Relaxed surfaces of Eu3Pt2 (R-3)

Miller indices refer to the conventional cell with roughly a = 9.2 Å, c = 17.3 Å. A slab's termination, or an adsorbate's site, needn't be the most stable one. Unless it was free, the lattice is the bulk crystal's, which may come from another functional.

A (10-11) slab with N added as an adsorbate (18 Eu, 1 N and 12 Pt atoms, net moment 125.7 μB), relaxed in RPBE with the first 21 atoms held:
31
Lattice="7.9192 0 0 -2.6465 7.4638 0 0 0 28.6126" pbc="T T F"
Eu 3.925 0.136 6.677
Pt 6.065 2.158 6.673
Eu 3.824 4.087 7.127
Eu 7.855 0.084 7.891
Eu -0.05 4.021 8.255
Pt 2.297 1.897 8.506
Pt 2.516 6.175 8.996
Eu 5.261 1.836 9.511
Pt 5.327 5.037 9.698
Pt 0.276 1.826 10.604
Eu -0.078 7.097 10.55
Eu 2.608 3.773 10.893
Eu 4.021 6.97 11.821
Eu 6.424 3.765 12.306
Pt 4.243 1.391 12.438
Pt 3.655 4.218 13.675
Eu 1.474 1.844 13.807
Eu 1.231 6.102 14.292
Eu 5.291 1.835 15.219
Pt -0.297 3.783 15.508
Eu 5.33 5.975 15.562
Pt 2.652 0.618 16.275
Eu 2.642 3.819 16.701
Pt 2.637 6.943 17.128
Pt 5.548 3.629 17.586
Eu 0.017 1.501 18.061
Eu -0.1 5.507 18.186
N -1.49 7.165 19.09
Eu 3.271 1.129 19.243
Eu 4.454 5.757 19.366
Pt 1.867 3.639 19.47

A (10-11) slab with N added as an adsorbate (18 Eu, 1 N and 12 Pt atoms, net moment 125.8 μB), relaxed in RPBE with the first 21 atoms held:
31
Lattice="7.9192 0 0 -2.6465 7.4638 0 0 0 28.6126" pbc="T T F"
Eu 3.925 0.136 6.677
Pt 6.065 2.158 6.673
Eu 3.824 4.087 7.127
Eu 7.855 0.084 7.891
Eu -0.05 4.021 8.255
Pt 2.297 1.897 8.506
Pt 2.516 6.175 8.996
Eu 5.261 1.836 9.511
Pt 5.327 5.037 9.698
Pt 0.276 1.826 10.604
Eu -0.078 7.097 10.55
Eu 2.608 3.773 10.893
Eu 4.021 6.97 11.821
Eu 6.424 3.765 12.306
Pt 4.243 1.391 12.438
Pt 3.655 4.218 13.675
Eu 1.474 1.844 13.807
Eu 1.231 6.102 14.292
Eu 5.291 1.835 15.219
Pt -0.297 3.783 15.508
Eu 5.33 5.975 15.562
Pt 2.571 0.569 16.379
Eu 2.645 3.744 16.653
Pt 2.671 6.866 17.04
Pt 5.642 3.809 17.572
Eu 0.016 1.589 18.055
Eu 0.11 5.57 18.203
N 6.216 0.25 18.891
Eu 4.312 1.556 19.06
Pt 1.897 3.539 19.494
Eu 4.044 5.596 19.548

A (10-11) slab (18 Eu and 12 Pt atoms, net moment 126.5 μB), relaxed in RPBE with the first 21 atoms held:
30
Lattice="7.9192 0 0 -2.6465 7.4638 0 0 0 28.6126" pbc="T T F"
Eu 3.925 0.136 6.677
Pt 6.065 2.158 6.673
Eu 3.824 4.087 7.127
Eu 7.855 0.084 7.891
Eu -0.05 4.021 8.255
Pt 2.297 1.897 8.506
Pt 2.516 6.175 8.996
Eu 5.261 1.836 9.511
Pt 5.327 5.037 9.698
Pt 0.276 1.826 10.604
Eu -0.078 7.097 10.55
Eu 2.608 3.773 10.893
Eu 4.021 6.97 11.821
Eu 6.424 3.765 12.306
Pt 4.243 1.391 12.438
Pt 3.655 4.218 13.675
Eu 1.474 1.844 13.807
Eu 1.231 6.102 14.292
Eu 5.291 1.835 15.219
Pt -0.297 3.783 15.508
Eu 5.33 5.975 15.562
Pt 2.567 0.575 16.412
Eu 2.636 3.773 16.602
Pt 2.734 6.897 17.114
Pt 5.596 3.708 17.606
Eu 0.026 1.593 17.864
Eu 0.041 5.526 18.217
Eu 4.068 1.525 18.988
Pt 1.83 3.459 19.441
Eu 3.975 5.472 19.434
